Relaxed structures: amorphous Ge27In7Se36Te30

A learned potential made each cell by melting and quenching, and DFT then relaxed it at 0 K.

A cell of the glass, with its volume free (Ge27In6Se36Te30), relaxed in r2SCAN+rVV10:
99
Lattice="14.606 0 0 0 14.606 0 0 0 14.606" pbc="T T T"
Se 0.378 3.93 0.049
Se 9.643 6.129 0.242
In 4.993 11.295 0.326
Te 12.585 13.544 0.325
Ge 11.332 4.537 0.718
Ge 13.522 5.69 0.756
Se 6.538 4.921 0.994
Se 11.809 9.74 1.207
Se 6.511 13.307 1.176
Ge 13.559 11.375 1.34
Ge 1.84 5.235 1.384
Ge 4.864 0.527 1.479
In 4.521 7.802 1.503
Se 2.705 14.108 1.788
Te 13.857 0.816 2.237
Se 8.273 10.075 2.223
Te 3.175 10.27 2.339
Te 10.45 13.652 2.313
Se 0.244 6.621 2.504
Te 10.303 3.049 2.626
Ge 10.382 11.038 2.605
Se 2.918 3.719 2.846
Ge 5.211 4.32 2.822
In 6.97 11.956 3.518
Te 5.937 1.83 3.554
Se 14.234 11.547 3.57
Se 5.476 6.618 3.685
Se 9.203 7.412 4.009
Se 14.41 2.704 4.189
Ge 13.577 13.793 4.374
Ge 12.141 3.051 4.499
Te 4.888 10.45 4.622
Te 8.534 13.884 4.719
Se 12.396 5.423 4.904
Se 11.088 10.626 4.905
Ge 3.422 6.085 5.528
Se 14.474 8.167 5.643
Se 1.206 14.141 5.598
Ge 10.269 6.141 5.7
Ge 9.486 9.055 5.7
Ge 8.568 2.605 5.842
Ge 11.092 13.34 5.784
Te 4.168 13.267 6.085
Te 11.09 1.599 6.43
Se 5.253 4.559 6.412
Se 7.374 9.561 6.712
Te 1.321 4.28 6.993
Se 8.971 4.75 6.988
In 13.762 6.109 7.237
Se 10.754 7.851 7.322
Se 3.879 7.743 7.366
Ge 0.082 9.63 7.429
Ge 0.92 12.696 7.45
Se 3.973 0.964 7.476
Se 2.211 10.685 7.459
Se 13.355 11.664 7.504
Te 6.58 12.655 7.793
Ge 5.229 6.064 8.256
Te 9.752 12.979 8.284
Ge 14.196 2.278 8.446
Te 7.375 2.442 8.419
Ge 5.817 0.312 8.782
Se 12.467 4.147 8.78
Ge 7.524 9.05 9.103
Se 7.282 6.704 9.343
Ge 1.895 4.831 9.469
Te 13.798 8.077 9.479
Te 1.777 14.053 9.519
Se 9.323 1.826 10.025
Te 9.909 9.69 10.084
Te 4.304 4.588 10.238
Te 5.588 10.391 10.325
Te 1.568 7.196 10.546
Ge 11.131 12.994 10.535
Te 12.537 0.669 10.572
Te 10.441 6.033 10.733
Te 0.765 2.962 10.852
Se 5.386 0.489 11.078
Ge 13.099 4.901 11.179
Ge 14.484 13.639 11.229
Te 13.066 11.464 11.584
In 7.838 0.446 11.85
In 9.368 3.695 12.039
Te 4.839 8.437 12.119
Se 6.911 4.561 12.164
Te 9.541 13.051 12.608
Te 9.662 9.608 12.781
Se 3.916 12.436 12.895
Ge 10.712 7.229 13.016
Se 0.81 0.12 13.181
Te 11.911 3.003 13.217
Te 13.281 7.482 13.489
Ge 6.462 3.173 14.01
Se 8.31 1.731 14.146
Se 4.459 1.868 14.144
Se 6.225 9.004 14.292
Ge 2.127 13.088 14.257
Se 3.094 6.446 14.442
Te 0.953 10.702 14.373

A cell of the glass, with its volume free (Ge27In8Se36Te30), relaxed in r2SCAN+rVV10:
101
Lattice="14.7237 0 0 0 14.7237 0 0 0 14.7237" pbc="T T T"
Se 12.366 7.097 0.1
Se 4.703 7.184 0.342
Se 8.967 8.959 0.597
Ge 11.318 5.114 0.926
Ge 4.293 4.956 0.959
Ge 9.641 14.562 1.156
Se 12.931 3.366 1.317
Se 1.213 8.513 1.396
Se 1.994 4.625 1.523
Ge 1.297 11.829 1.47
Ge 7.804 6.825 1.565
Se 12.523 10.676 1.754
Se 0.961 14.325 2.024
Se 4.456 1.41 2.118
Se 3.806 12.094 2.066
Se 8.769 12.401 2.072
Se 11.871 14.568 2.091
Te 8.465 1.871 2.16
In 11.03 8.404 2.168
Se 5.8 4.335 2.644
Se 10.026 5.866 2.776
Ge 1.536 6.579 2.769
Ge 3.185 14.302 2.828
Ge 13.679 3.855 3.557
Se 7.25 8.096 3.593
In 11.082 12.321 3.603
Te 6.775 12.847 3.609
Se 14.051 6.227 3.694
In 10.671 1.498 3.848
Se 0.81 2.568 4.226
In 5.496 6.357 4.247
Se 3.088 7.452 4.422
Te 1.1 11.343 4.482
Se 14.61 9.12 4.613
Te 10.477 9.681 4.664
Te 13.714 13.034 4.999
Ge 4.159 2.297 5.116
Se 11.967 3.377 5.114
Se 3.717 14.458 5.132
Ge 7.556 14.625 5.404
Te 6.866 2.396 5.783
Te 10.154 14.195 5.762
Ge 12.658 8.984 6.175
Te 10.404 5.763 6.449
Te 1.644 6.267 6.622
In 0.526 2.641 6.842
Te 6.043 5.228 6.802
Te 3.82 10.604 6.955
Te 5.628 8.588 7.232
Te 8.343 11.301 7.159
Te 12.845 11.503 7.185
Ge 6.96 13.516 7.531
Se 3.158 2.539 7.637
Ge 3.632 4.921 7.713
Te 9.163 7.76 7.891
Te 13.62 0.679 8.016
Ge 4.837 12.557 8.334
Te 2.499 13.877 8.321
Ge 0.465 10.815 8.546
Te 11.246 2.112 8.561
In 11.987 4.918 8.597
Te 0.109 4.8 8.683
Te 13.761 8.537 9.385
Se 7.785 14.673 9.452
Te 9.521 11.067 9.638
In 5.238 7.831 9.904
Se 3.955 5.428 10.051
Ge 8.947 6.438 10.101
Te 8.705 3.806 10.283
Ge 1.768 7.027 10.29
Se 5.49 11.741 10.505
Te 14.123 12.306 10.57
Se 3.06 9.257 10.701
Ge 7.73 12.629 10.669
Ge 12.085 0.895 10.913
Se 11.292 6.363 10.868
Te 2.134 14.455 10.979
Ge 13.161 10.063 11.33
Te 1.794 2.477 11.466
Te 7.388 7.674 11.757
Te 13.209 3.192 11.921
Ge 10.763 4.156 12
Se 9.795 1.137 12.054
Se 10.913 10.088 12.566
Te 1.134 6.211 12.789
Se 8.186 12.508 13.027
Ge 3.325 9.815 13.055
Se 2.173 11.9 13.333
Se 14.27 9.56 13.394
Te 12.589 13.462 13.392
Se 5.618 0.101 13.5
Ge 10.167 7.725 13.487
Ge 9.985 14.031 13.474
Se 5.566 10.262 13.703
Se 4.781 3.667 13.757
Te 1.464 1.308 13.976
Se 9.62 4.493 14.087
Ge 2.526 7.811 14.25
Ge 12.537 10.984 14.166
In 4.547 12.614 14.206
Ge 4.042 1.538 14.496

A cell of the glass, with its volume free (Ge27In6Se36Te30), relaxed in r2SCAN+rVV10:
99
Lattice="14.5541 0 0 0 14.5541 0 0 0 14.5541" pbc="T T T"
Se 10.748 4.864 0.044
Se 7.48 3.323 0.602
Ge 6.385 5.383 0.942
Te 3.333 3.008 1.067
Te 2.516 13.311 1.122
Se 8.457 13.765 1.095
Se 14.217 1.465 1.329
Te 13.899 10.841 1.295
Ge 5.687 1.551 1.355
Ge 7.906 9.546 1.448
Se 10.242 10.262 1.595
Se 10.623 1.925 1.819
Te 2.171 7.949 2.026
Ge 1.865 1.083 2.14
Ge 0.401 6.088 2.051
Ge 11.631 4.425 2.196
Se 12.745 6.933 2.474
Te 4.886 13.241 2.452
Ge 9.717 12.387 2.564
Ge 13.638 3.112 2.945
Se 5.529 5.912 3.037
In 8.492 2.928 3.198
Se 11.828 13.093 3.379
Ge 4.087 3.96 3.622
Ge 11.193 0.803 3.846
Se 0.822 4.486 3.762
Se 9.914 5.105 3.785
Te 7.671 8.292 3.89
Te 5.992 2.082 4.114
Se 4.272 10.128 4.069
Se 8.147 12.279 4.359
Te 2.232 1.122 4.716
Ge 3.802 12.386 4.725
Se 12.997 1.941 4.913
Te 1.293 13.045 5.056
Se 2.992 6.694 5.187
Te 0.518 9.792 5.229
Se 11.137 9.679 5.254
Ge 8.791 10.177 5.274
Te 9.239 1.066 5.434
Ge 2.995 9.005 5.693
Ge 10.55 3.947 6.078
Te 5.359 13.239 6.648
Se 8.094 4.534 6.743
Se 11.833 6.083 7.046
Te 12.425 13.061 7.031
Te 7.842 7.316 7.199
Ge 12.059 10.499 7.28
Se 0.55 4.743 7.375
Ge 2.644 5.812 7.409
Se 7.983 10.069 7.48
Se 4.597 4.516 7.598
Te 14.224 9.175 7.807
Te 4.237 9.368 7.932
Ge 10.215 7.037 8.334
Te 10.833 1.878 8.776
Te 1.716 11.914 8.893
Ge 3.966 13.29 8.875
Se 0.174 1.33 8.988
Ge 14.121 13.561 8.985
In 8.674 3.602 9.086
Te 2.441 7.717 9.22
Se 7.463 14.331 9.177
Se 3.956 1.15 9.349
Te 10.646 9.51 9.405
Ge 0.072 4.551 9.769
Ge 12.123 3.918 10.042
In 4.877 5.036 10.13
Ge 9.812 14.227 10.33
Te 5.488 11.863 10.511
Ge 6.084 1.037 10.57
Te 10.025 5.65 10.616
Te 6.303 7.485 10.587
Se 6.844 3.306 10.921
Se 14.125 6.73 10.974
Se 12.862 13.561 10.995
Ge 12.646 8.611 11.084
Ge 14.034 1.074 11.327
Se 2.673 4.331 11.339
Se 13.899 10.502 11.683
Te 3.165 10.79 11.708
In 3.112 1.842 11.96
Se 9.164 1.012 12.336
Se 9.595 11.758 12.443
Te 12.662 2.923 12.452
Se 1.225 0.273 12.674
Te 5.339 0.428 12.974
Ge 5.733 7.536 13.097
Se 11.246 8.422 13.069
In 12.105 11.106 13.645
Te 7.158 10.892 13.654
Ge 9.872 13.791 13.686
Se 4.711 5.495 13.802
Te 4.496 9.741 14.017
Se 12.122 13.735 14.198
In 12.711 6.637 14.332
Te 0.781 9.019 14.404
Se 0.252 5.095 14.478
Te 8.035 7.281 14.491

A cell of the glass, with its volume free (Ge27In8Se36Te30), relaxed in r2SCAN+rVV10:
101
Lattice="14.6651 0 0 0 14.6651 0 0 0 14.6651" pbc="T T T"
Ge 2.253 2.06 0.059
Te 9.324 0.167 0.209
Te 10.141 4.345 0.233
Se 4.41 2.507 1.037
Ge 11.501 1.315 1.125
Te 2.746 5.927 1.843
Ge 13.273 6.982 1.775
Se 13.867 4.615 1.998
Se 1.058 2.064 2.136
Se 11.093 7.947 2.08
Ge 8.594 4.61 2.349
Se 7.245 6.608 2.45
Se 14.368 12.997 2.382
In 13.125 10.516 2.455
Ge 12.162 13.975 2.509
Te 6.908 10.646 2.609
Se 10.599 12.085 2.566
Ge 2.898 3.463 2.673
Se 0.256 8.494 2.697
Se 7.253 2.709 2.836
Te 4.495 9.296 2.803
Te 12.174 2.987 3.103
Te 4.795 14.248 3.072
Se 8.23 14.259 4.137
Ge 6.461 12.639 4.232
Se 9.895 4.98 4.348
Ge 11.292 8.169 4.472
Ge 8.187 6.584 4.63
Ge 10.187 13.073 4.799
Se 11.985 14.643 4.794
Te 3.042 11.142 4.938
Se 12.463 10.187 4.982
Se 3.219 3.541 5.055
Se 1.114 0.247 5.186
Se 12.773 6.593 5.336
In 7.189 2.968 5.434
Ge 14.536 8.429 5.424
Se 2.726 7.112 5.45
Se 9.128 8.574 5.454
In 3.792 0.04 5.593
Ge 4.453 8.931 5.576
Ge 1.339 2.389 6.057
Se 6.483 5.573 6.092
Se 13.965 3.549 6.277
Te 9.454 1.893 6.786
Te 6.581 12.012 6.775
Se 5.429 1.645 6.979
Te 9.977 12.027 7.206
Te 3.257 12.631 7.457
Se 14.289 11.163 7.631
In 7.403 14.626 7.618
Ge 2.491 6.989 7.833
In 0.76 13.828 8.036
Se 10.013 5.517 8.158
Se 11.733 8.712 8.242
Ge 7.618 5.693 8.281
Se 0.153 6.911 8.257
Se 1.773 2.098 8.425
Ge 14.041 2.595 8.511
Ge 12.077 11.105 8.609
Te 12.92 0.268 8.792
Se 3.156 9.08 8.775
Te 3.819 5.145 9.009
Te 7.456 8.151 9.139
In 0.599 9.295 9.243
In 9.211 2.822 9.488
Ge 10.01 7.59 9.482
Se 6.857 3.925 9.626
Se 8.458 0.17 10.071
Te 13.098 4.424 10.141
Te 8.526 11.071 10.199
Te 4.535 0.396 10.611
Se 1.445 12.927 10.737
Ge 12.663 11.91 10.938
Ge 4.938 6.753 10.952
Se 4.603 10.595 11.184
Se 13.439 9.407 11.258
Te 11.25 2.83 11.359
Ge 0.854 0.423 11.727
Ge 6.799 0.293 11.825
Te 10.795 7.452 11.971
Te 10.274 12.136 12.029
Ge 6.78 10.874 12.124
Ge 3.635 12.964 12.08
Te 2.724 7.54 12.497
Se 13.112 14.339 12.733
Te 1.517 3.79 12.941
Te 5.558 4.835 12.918
Te 8.674 6.055 13.171
Te 7.846 2.108 13.451
Te 7.005 8.776 13.591
Ge 14.065 9.36 13.593
Ge 4.334 9.567 13.563
Te 6.704 13.015 13.614
Se 2.063 14.501 13.926
Ge 3.276 5.437 13.974
Te 13.392 1.899 14.127
Se 13.757 7.056 14.081
Te 1.553 10.656 14.159
In 14.386 12.746 14.396
Se 12.342 10.702 14.58

A cell of the glass, with its volume free (Ge27In6Se36Te30), relaxed in r2SCAN+rVV10:
99
Lattice="14.6051 0 0 0 14.6051 0 0 0 14.6051" pbc="T T T"
Se 4.427 0.616 0.012
Ge 13.954 0.309 0.272
Te 10.222 1.113 0.489
Se 1.16 1.953 0.575
Te 0.992 12.503 0.563
Se 13.196 4.58 0.812
Ge 3.367 13.509 1.202
Se 7.461 6.339 1.494
Te 4.986 11.434 1.537
Ge 12.52 6.633 1.76
Ge 9.267 7.653 1.963
Ge 0.341 3.567 2.095
Se 14.186 8.233 2.194
Te 10.164 3.277 2.298
Se 2.141 5.127 2.275
Ge 5.219 7.37 2.531
Te 8.722 10.162 2.57
Se 5.399 3.246 2.657
Te 8.42 14.033 2.944
Te 12.975 14.452 2.919
Te 11.314 10.949 2.994
Te 0.868 11.338 3.136
Se 2.902 0.152 3.246
In 7.654 2.165 3.2
Ge 1.031 6.847 3.481
Te 10.869 6.483 3.8
Se 2.791 8.33 3.815
Ge 0.703 13.801 3.924
Ge 5.572 5.251 3.952
Se 0.001 3.006 4.332
In 12.058 2.316 4.374
Se 5.998 8.796 4.495
Ge 4.914 13.583 4.518
Se 7.749 5.362 5.06
In 11.363 9.16 5.114
Se 14.512 6.143 5.446
Ge 8.77 14.596 5.444
Se 3.741 11.779 5.706
Se 7.745 2.065 5.826
Ge 7.44 7.546 5.927
Se 4.136 4.957 6.043
Se 11.103 0.205 6.119
In 3.855 7.708 6.158
Ge 13.573 8.232 6.197
Se 0.616 14.201 6.232
Te 0.641 10.219 6.423
Se 11.461 3.886 6.52
Se 7.865 12.734 6.639
Te 4.663 0.643 6.734
Se 9.328 8.645 6.702
Ge 2.745 13.48 7.078
Se 11.491 11.326 7.368
Ge 11.063 2.001 7.823
Se 2.351 9.027 7.841
Ge 5.833 5.019 7.895
Se 6.034 7.496 7.937
Ge 8.41 4.746 8.34
Se 13.205 7.549 8.454
Ge 6.389 13.9 8.479
Ge 9.726 12.597 8.555
Te 5.282 11.407 8.669
Te 0.546 4.412 8.778
Te 13.107 0.772 8.941
Te 8.699 2.083 9.085
In 12.457 9.897 9.31
Te 8.344 10.265 9.479
Te 2.007 13.47 9.626
Se 4.332 4.382 9.671
Se 3.781 0.589 10.288
Te 11.485 5.448 10.326
Se 14.527 10.896 10.51
Te 14.565 2.373 10.608
Se 7.924 5.691 10.6
Se 2.493 7.614 10.692
Ge 0.819 5.916 10.855
Ge 6.392 11.122 11.034
Se 11.296 13.157 11.24
Ge 6.012 4.525 11.333
Te 10.36 9.245 11.259
Ge 8.949 1.799 11.815
Te 13.204 6.931 11.849
Ge 13.501 12.417 11.966
Te 7.493 13.393 11.962
Se 6.576 2.401 12.209
Se 3.319 11.664 12.295
In 4.622 13.926 12.408
Se 0.395 14.186 12.353
Te 10.289 4.121 12.525
Te 6.142 8.949 12.525
Se 1.651 4.742 12.776
Ge 2.994 6.696 12.827
Ge 10.646 11.431 12.759
Te 12.106 1.982 13.256
Te 5.334 5.864 13.501
Ge 4.252 10.196 13.888
Se 12.705 11.213 13.926
Te 8.488 11.901 14.198
Te 10.94 7.612 14.575
Te 2.388 8.516 14.592

A cell of the glass, with its volume free (Ge27In8Se36Te30), relaxed in r2SCAN+rVV10:
101
Lattice="14.6678 0 0 0 14.6678 0 0 0 14.6678" pbc="T T T"
Ge 7.824 7.424 0.158
Se 0.335 10.617 0.169
Te 7.914 3.493 0.356
Se 3.321 5.497 0.447
Se 4.364 1.607 0.514
Te 11.113 6.37 0.642
Se 11.481 10.176 0.693
Ge 13.083 11.875 0.844
Ge 7.468 13.163 0.991
Ge 4.019 13.987 1.225
Te 11.731 1.789 1.64
Ge 8.015 9.538 1.618
Te 3.302 9.597 1.622
Se 6.323 6.357 1.794
Se 1.279 3.023 1.891
Te 14.515 7.071 2.106
Te 9.662 13.302 2.367
Ge 9.992 10.697 2.49
Se 1.987 13.776 2.466
Se 5.823 13.562 2.679
Te 9.372 3.701 2.759
Ge 5.126 8.147 2.815
Se 13.383 12.842 2.949
In 13.514 3.445 3.266
Ge 1.846 8.259 3.301
Ge 1.873 1.266 3.412
Se 6.743 9.635 3.688
Se 3.639 6.892 4.224
Te 4.052 1.944 4.6
Te 10.809 9.407 4.59
Te 7.624 5.194 4.659
Se 14.491 1.282 4.839
Se 11.573 4.498 4.766
Te 8.719 1.204 4.863
In 13.069 11.034 4.854
Te 0.973 4.972 4.986
Se 0.655 9.292 5.127
Se 11.754 13.161 5.938
Se 1.603 13.513 6.092
Ge 11.759 2.489 6.218
Te 3.223 10.037 6.313
Ge 8.167 3.286 6.361
Ge 6.221 7.352 6.463
Ge 3.255 0.426 6.574
Ge 0.657 2.889 6.555
In 13.876 6.055 6.922
Te 8.646 14.124 7.097
Te 11.551 7.469 7.206
Te 5.987 10.07 7.294
Se 14.206 11.157 7.705
Se 4.763 13.687 7.722
Se 6.2 2.935 7.77
Se 13.474 3.544 7.916
Te 4.195 6.001 7.892
Se 10.052 3.231 7.978
Ge 12.285 12.572 8.1
Ge 2.345 12.349 8.204
Te 2.333 2.097 8.32
Te 8.148 6.498 8.296
In 2.725 8.404 8.565
Ge 10.079 0.876 8.903
In 13.067 9.045 8.929
In 6.668 0.422 8.96
Se 0.413 7.257 9.019
Se 10.66 10.991 9.085
Ge 6.256 4.995 9.27
Te 12.645 0.033 9.547
Ge 5.68 10.282 9.905
Se 0.676 13.355 10.208
Te 7.017 12.422 10.622
Se 8.538 1.1 10.695
Te 3.224 10.177 10.684
Te 6.871 8.143 10.836
Te 2.571 4.991 10.969
Se 0.13 2.238 11.17
Te 12.331 5.934 11.186
Se 3.861 1.041 11.302
Se 13.551 10.419 11.326
Te 9.634 5.298 11.429
Ge 11.158 10.86 11.47
Ge 1.566 0.356 11.563
Se 6.42 4.354 11.552
Se 10.062 8.885 12.214
In 5.391 13.846 12.508
Ge 1.307 3.589 12.696
Se 10.483 12.766 12.709
In 4.497 5.892 12.765
Se 1.23 7.827 12.786
Ge 11.903 7.636 13.143
Te 5.571 8.425 13.334
Ge 13.973 9.071 13.359
Te 12.762 13.567 13.478
Te 11.614 2.347 13.652
Se 7.427 0.084 13.918
Ge 10.035 4.422 13.866
Se 1.11 14.645 13.908
Se 14.283 4.59 14.036
Te 3.767 12.214 14.009
Ge 2.151 2.044 14.464
Ge 1.156 6.297 14.648
Se 7.3 11.067 14.61
